Relaxed structures: Pb(001) on In2O3(110) (bixbyite structure)

The metal film is strained to fit the substrate, and the learned potential PET-MAD placed it. DFT then relaxed the substrate's upper half and the film's two nearest planes, with the rest of the film rigid.

The interface (64 In, 96 O and 48 Pb atoms), relaxed in r2SCAN+rVV10:
208
Lattice="5.8477 8.2699 0 -11.6955 8.2699 0 0 0 34.2441" pbc="T T F"
O -5.221 8.37 5.5
O 3.55 8.37 5.5
O -7.953 10.324 5.559
O 0.818 10.324 5.559
O -0.337 2.392 5.707
O -2.67 5.756 5.714
O -3.261 10.662 5.707
O -5.594 14.026 5.714
In -10.026 10.097 5.794
In -1.255 10.097 5.794
In -1.456 4.133 5.922
In -7.319 8.248 5.914
In 1.453 8.248 5.914
In -4.379 12.403 5.922
O -6.766 6.178 6.046
O 2.005 6.178 6.046
O -9.488 8.102 6.023
O -0.717 8.102 6.023
In -4.64 6.4 6.093
In 4.131 6.4 6.093
In -1.639 1.166 7.237
In -4.563 9.436 7.237
O -0.419 5.175 7.426
O -3.342 13.445 7.426
O 1.941 2.932 7.524
O -2.481 3.176 7.482
In -1.666 6.943 7.495
O -0.983 11.202 7.524
O -5.404 11.446 7.482
In -4.59 15.213 7.495
In -7.52 11.087 7.577
In 1.252 11.087 7.577
O -4.889 4.915 7.729
O -3.724 7.526 7.733
O 5.048 7.526 7.733
O -7.813 13.185 7.729
In -7.096 5.075 7.827
In 1.675 5.075 7.827
O -6.687 9.05 7.808
O 2.084 9.05 7.808
O -9.633 8.266 9.02
O -0.861 8.266 9.02
O -0.692 1.842 9.082
O -3.615 10.112 9.082
In -1.258 3.982 9.168
In -4.182 12.252 9.168
O -6.516 6.555 9.336
O 2.256 6.555 9.336
In 1.457 2.078 9.428
O -2.23 5.849 9.417
In -4.37 6.202 9.388
In -1.467 10.348 9.428
O -5.154 14.119 9.417
In -7.294 14.472 9.388
In -7.517 8.417 9.639
In 1.255 8.417 9.639
O 0.834 4.162 9.713
O -8.092 10.565 9.661
O 0.68 10.565 9.661
O -2.09 12.432 9.713
In -1.653 7.364 10.9
In -4.577 15.634 10.9
O -2.061 3.374 11.035
O -4.986 4.893 11.02
O -4.985 11.644 11.035
O -7.909 13.163 11.02
O -3.862 7.481 11.066
O 4.91 7.481 11.066
In -1.264 1.314 11.177
In -7.112 5.449 11.177
In 1.66 5.449 11.177
In -4.188 9.584 11.177
O -8.345 7.261 11.34
O 0.427 7.261 11.34
O -6.275 9.175 11.279
O 2.497 9.175 11.279
O -10.742 9.514 11.336
O -1.97 9.514 11.336
In -4.188 2.961 11.419
In -7.112 11.231 11.419
O 0.698 4.232 12.654
In -4.183 6.07 12.72
O -1.969 6.238 12.713
O -2.229 12.522 12.674
In -7.106 14.336 12.721
O -4.882 14.505 12.706
O -8.329 10.182 12.943
O 0.417 10.185 12.918
In -1.461 4.129 12.982
O -6.272 6.359 13.049
O 2.502 6.357 13.021
In -7.299 8.272 12.981
In 1.465 8.268 12.959
In -4.383 12.405 12.98
O -0.939 2.024 13.245
In 1.275 2.188 13.227
In -1.664 10.47 13.227
O -3.612 4.023 13.288
O -3.876 10.3 13.253
O -6.534 12.291 13.328
In -7.498 5.309 14.534
In 1.254 5.292 14.48
O -3.887 7.04 14.62
O 4.921 7.033 14.608
O 0.414 7.357 14.639
O 2.497 9.281 14.598
O -8.326 7.367 14.702
O -6.275 9.28 14.659
In 1.261 11.095 14.731
In -4.568 15.228 14.746
In -1.66 6.934 14.766
In -7.505 11.101 14.798
O -0.861 4.859 14.95
O -10.723 9.058 14.906
O -1.975 9.053 14.906
In -1.26 0.901 15.01
O 2.073 3.362 14.964
In -4.184 9.17 15.02
O -0.865 11.648 14.964
O -3.783 13.155 14.956
O -3.762 4.171 16.186
O 2.301 5.997 16.165
O -6.53 5.988 16.331
In 1.632 8.134 16.286
O -6.683 12.43 16.306
In -7.116 8.144 16.371
O -0.695 2.339 16.564
In -4.361 6.224 16.566
O 0.688 10.008 16.591
In -10.226 10.328 16.603
In -1.445 10.307 16.593
O -3.597 10.656 16.568
In -7.279 14.504 16.556
O -8.054 10.02 16.706
O -2.224 6.426 16.838
In -4.559 12.552 16.839
In -1.64 4.225 16.864
O 3.745 8.253 16.872
O -5.126 14.743 16.852
O -4.997 8.265 16.955
In -4.584 3.301 17.972
In 1.645 5.501 18.12
O 2.05 3.411 18.229
O 0.86 7.483 18.151
In -7.5 11.612 18.155
O -7.836 7.513 18.329
O -1.993 9.043 18.311
O -10.804 9.148 18.341
O -0.845 11.595 18.287
In -1.37 1.215 18.384
O -0.357 4.943 18.392
In -7.063 5.453 18.351
In -4.161 9.547 18.368
O -2.628 3.012 18.506
In -9.946 7.196 18.54
O -3.346 13.327 18.471
O -4.847 5.434 18.557
O 3.791 5.571 18.561
In -1.175 7.012 18.577
O -5.426 11.362 18.581
Pb 0.882 2.625 20.077
Pb -0.961 10.093 20.172
Pb -4.333 12.41 20.425
Pb -3.514 5.776 20.511
Pb 3.702 7.104 20.461
Pb -7.314 8.384 20.656
Pb -2.952 2.357 21.064
Pb 0.127 6.462 21.307
Pb -3.991 9.015 21.291
Pb -7.793 11.724 21.309
Pb -6.803 5.073 21.432
Pb -4.861 15.795 21.4
Pb -1.428 4.321 23.302
Pb -1.009 0.934 23.418
Pb 1.555 8.485 23.408
Pb -9.238 9.765 23.442
Pb 1.974 4.924 23.483
Pb -1.848 7.732 23.507
Pb -5.82 10.456 23.495
Pb -2.379 11.193 23.455
Pb -6.382 13.848 23.488
Pb -4.852 3.593 23.56
Pb -8.764 6.341 23.6
Pb -5.343 6.994 23.566
Pb -2.898 2.216 26.118
Pb 0.513 2.905 26.118
Pb -6.796 4.973 26.118
Pb -3.385 5.662 26.118
Pb 0.026 6.351 26.118
Pb 3.437 7.04 26.118
Pb -10.695 7.729 26.118
Pb -7.284 8.419 26.118
Pb -3.873 9.108 26.118
Pb -0.461 9.797 26.118
Pb -7.771 11.864 26.118
Pb -4.36 12.554 26.118
Pb -0.949 0.838 28.595
Pb -4.847 3.594 28.595
Pb -1.436 4.284 28.595
Pb 1.975 4.973 28.595
Pb -8.746 6.351 28.595
Pb -5.334 7.04 28.595
Pb -1.923 7.729 28.595
Pb 1.488 8.419 28.595
Pb -9.233 9.797 28.595
Pb -5.822 10.486 28.595
Pb -2.411 11.175 28.595
Pb -6.309 13.932 28.595

The strained film alone (48 Pb atoms), relaxed in r2SCAN+rVV10:
48
Lattice="5.8477 8.2699 0 -11.6955 8.2699 0 0 0 34.2441" pbc="T T F"
Pb -2.88 2.214 21.103
Pb 0.528 2.906 21.106
Pb -6.797 4.969 21.12
Pb -3.397 5.642 21.109
Pb 0.043 6.334 21.113
Pb 3.44 7.039 21.083
Pb -10.711 7.703 21.112
Pb -7.27 8.417 21.122
Pb -3.867 9.104 21.122
Pb -0.445 9.778 21.123
Pb -7.778 11.876 21.112
Pb -4.366 12.614 21.104
Pb -0.936 0.854 23.416
Pb -4.847 3.588 23.416
Pb -1.464 4.302 23.425
Pb 1.962 4.96 23.433
Pb -8.747 6.351 23.418
Pb -5.329 7.038 23.42
Pb -1.904 7.74 23.414
Pb 1.514 8.408 23.416
Pb -9.234 9.79 23.392
Pb -5.823 10.492 23.414
Pb -2.413 11.176 23.418
Pb -6.336 13.944 23.446
Pb -2.898 2.216 26.118
Pb 0.513 2.905 26.118
Pb -6.796 4.973 26.118
Pb -3.385 5.662 26.118
Pb 0.026 6.351 26.118
Pb 3.437 7.04 26.118
Pb -10.695 7.729 26.118
Pb -7.284 8.419 26.118
Pb -3.873 9.108 26.118
Pb -0.461 9.797 26.118
Pb -7.771 11.864 26.118
Pb -4.36 12.554 26.118
Pb -0.949 0.838 28.595
Pb -4.847 3.594 28.595
Pb -1.436 4.284 28.595
Pb 1.975 4.973 28.595
Pb -8.746 6.351 28.595
Pb -5.334 7.04 28.595
Pb -1.923 7.729 28.595
Pb 1.488 8.419 28.595
Pb -9.233 9.797 28.595
Pb -5.822 10.486 28.595
Pb -2.411 11.175 28.595
Pb -6.309 13.932 28.595

The substrate's slab alone (64 In and 96 O atoms), relaxed in r2SCAN+rVV10:
160
Lattice="5.8477 8.2699 0 -11.6955 8.2699 0 0 0 34.2441" pbc="T T F"
O -5.221 8.37 5.5
O 3.55 8.37 5.5
O -7.953 10.324 5.559
O 0.818 10.324 5.559
O -0.337 2.392 5.707
O -2.67 5.756 5.714
O -3.261 10.662 5.707
O -5.594 14.026 5.714
In -10.026 10.097 5.794
In -1.255 10.097 5.794
In -1.456 4.133 5.922
In -7.319 8.248 5.914
In 1.453 8.248 5.914
In -4.379 12.403 5.922
O -6.766 6.178 6.046
O 2.005 6.178 6.046
O -9.488 8.102 6.023
O -0.717 8.102 6.023
In -4.64 6.4 6.093
In 4.131 6.4 6.093
In -1.639 1.166 7.237
In -4.563 9.436 7.237
O -0.419 5.175 7.426
O -3.342 13.445 7.426
O 1.941 2.932 7.524
O -2.481 3.176 7.482
In -1.666 6.943 7.495
O -0.983 11.202 7.524
O -5.404 11.446 7.482
In -4.59 15.213 7.495
In -7.52 11.087 7.577
In 1.252 11.087 7.577
O -4.889 4.915 7.729
O -3.724 7.526 7.733
O 5.048 7.526 7.733
O -7.813 13.185 7.729
In -7.096 5.075 7.827
In 1.675 5.075 7.827
O -6.687 9.05 7.808
O 2.084 9.05 7.808
O -9.633 8.266 9.02
O -0.861 8.266 9.02
O -0.692 1.842 9.082
O -3.615 10.112 9.082
In -1.258 3.982 9.168
In -4.182 12.252 9.168
O -6.516 6.555 9.336
O 2.256 6.555 9.336
In 1.457 2.078 9.428
O -2.23 5.849 9.417
In -4.37 6.202 9.388
In -1.467 10.348 9.428
O -5.154 14.119 9.417
In -7.294 14.472 9.388
In -7.517 8.417 9.639
In 1.255 8.417 9.639
O 0.834 4.162 9.713
O -8.092 10.565 9.661
O 0.68 10.565 9.661
O -2.09 12.432 9.713
In -1.653 7.364 10.9
In -4.577 15.634 10.9
O -2.061 3.374 11.035
O -4.986 4.893 11.02
O -4.985 11.644 11.035
O -7.909 13.163 11.02
O -3.862 7.481 11.066
O 4.91 7.481 11.066
In -1.264 1.314 11.177
In -7.112 5.449 11.177
In 1.66 5.449 11.177
In -4.188 9.584 11.177
O -8.345 7.261 11.34
O 0.427 7.261 11.34
O -6.275 9.175 11.279
O 2.497 9.175 11.279
O -10.742 9.514 11.336
O -1.97 9.514 11.336
In -4.188 2.961 11.419
In -7.112 11.231 11.419
O 0.69 4.238 12.645
O -2.234 12.508 12.645
In -4.191 6.062 12.721
O -1.971 6.225 12.682
In -7.115 14.332 12.721
O -4.895 14.495 12.682
O -8.338 10.179 12.915
O 0.434 10.179 12.915
In -1.461 4.126 12.992
O -6.278 6.359 13.011
O 2.493 6.359 13.011
In -7.303 8.271 12.972
In 1.469 8.271 12.972
In -4.385 12.395 12.992
O -0.935 2.024 13.232
In 1.277 2.2 13.238
O -3.859 10.294 13.232
In -1.647 10.47 13.238
O -3.612 4.016 13.294
O -6.536 12.286 13.294
In 1.253 5.303 14.493
In -1.671 13.573 14.493
O -3.884 7.039 14.588
O 4.888 7.039 14.588
O -8.353 7.38 14.648
O 0.418 7.38 14.648
O -6.254 9.285 14.608
O 2.518 9.285 14.608
In -1.661 6.954 14.709
In -4.585 15.224 14.709
In -7.5 11.094 14.766
In 1.271 11.094 14.766
O 2.084 3.379 14.934
O -0.859 4.886 14.936
O -10.732 9.067 14.923
O -1.961 9.067 14.923
O -0.84 11.649 14.934
O -3.783 13.156 14.936
In -1.243 0.892 14.988
In -4.167 9.162 14.988
O -3.714 4.145 16.221
O -6.505 6.028 16.187
O 2.267 6.028 16.187
O -6.638 12.415 16.221
In -7.09 8.144 16.315
In 1.681 8.144 16.315
O -0.637 2.448 16.478
O -3.561 10.718 16.478
In -4.378 6.211 16.571
In 4.393 6.211 16.571
O -8.072 9.988 16.621
O 0.699 9.988 16.621
In -10.198 10.351 16.639
In -1.427 10.351 16.639
O -2.247 6.461 16.749
O -5.171 14.731 16.749
In -1.642 4.295 16.88
O -4.98 8.274 16.906
O 3.792 8.275 16.906
In -4.566 12.565 16.88
In -4.599 3.344 18.049
In -7.523 11.614 18.049
In -1.234 1.371 18.214
O 2.065 3.37 18.191
In -7.084 5.436 18.195
In 1.687 5.436 18.195
O -7.791 7.514 18.23
O 0.981 7.514 18.23
In -4.157 9.642 18.214
O -0.859 11.639 18.191
In -9.831 7.216 18.275
In -1.059 7.216 18.275
O -10.959 8.963 18.341
O -2.187 8.963 18.341
O -0.436 5.19 18.39
O -3.36 13.46 18.39
O -2.602 2.869 18.511
O -4.944 5.438 18.484
O 3.828 5.438 18.484
O -5.526 11.139 18.511

The strained film alone (48 Pb atoms), relaxed in r2SCAN+rVV10:
48
Lattice="5.8477 8.2699 0 -11.6955 8.2699 0 0 0 34.2441" pbc="T T F"
Pb -2.507 2.556 20.688
Pb 0.904 3.246 20.688
Pb -6.406 5.313 20.688
Pb -2.995 6.002 20.688
Pb 0.417 6.691 20.688
Pb 3.828 7.381 20.688
Pb -10.304 8.07 20.688
Pb -6.893 8.759 20.688
Pb -3.482 9.448 20.688
Pb -0.071 10.137 20.688
Pb -7.381 12.205 20.688
Pb -3.969 12.894 20.688
Pb -0.559 1.176 23.021
Pb -4.457 3.933 23.021
Pb -1.046 4.622 23.021
Pb 2.365 5.311 23.021
Pb -8.356 6.69 23.021
Pb -4.945 7.379 23.021
Pb -1.533 8.068 23.021
Pb 1.878 8.757 23.021
Pb -8.843 10.135 23.021
Pb -5.432 10.825 23.021
Pb -2.021 11.514 23.021
Pb -5.919 14.27 23.021
Pb -2.508 2.558 25.741
Pb 0.903 3.248 25.741
Pb -6.407 5.315 25.741
Pb -2.995 6.004 25.741
Pb 0.416 6.693 25.741
Pb 3.827 7.383 25.741
Pb -10.305 8.072 25.741
Pb -6.894 8.761 25.741
Pb -3.483 9.45 25.741
Pb -0.072 10.139 25.741
Pb -7.381 12.207 25.741
Pb -3.97 12.896 25.741
Pb -0.559 1.18 28.218
Pb -4.457 3.937 28.218
Pb -1.046 4.626 28.218
Pb 2.365 5.315 28.218
Pb -8.356 6.693 28.218
Pb -4.945 7.383 28.218
Pb -1.534 8.072 28.218
Pb 1.878 8.761 28.218
Pb -8.843 10.139 28.218
Pb -5.432 10.828 28.218
Pb -2.021 11.517 28.218
Pb -5.919 14.274 28.218
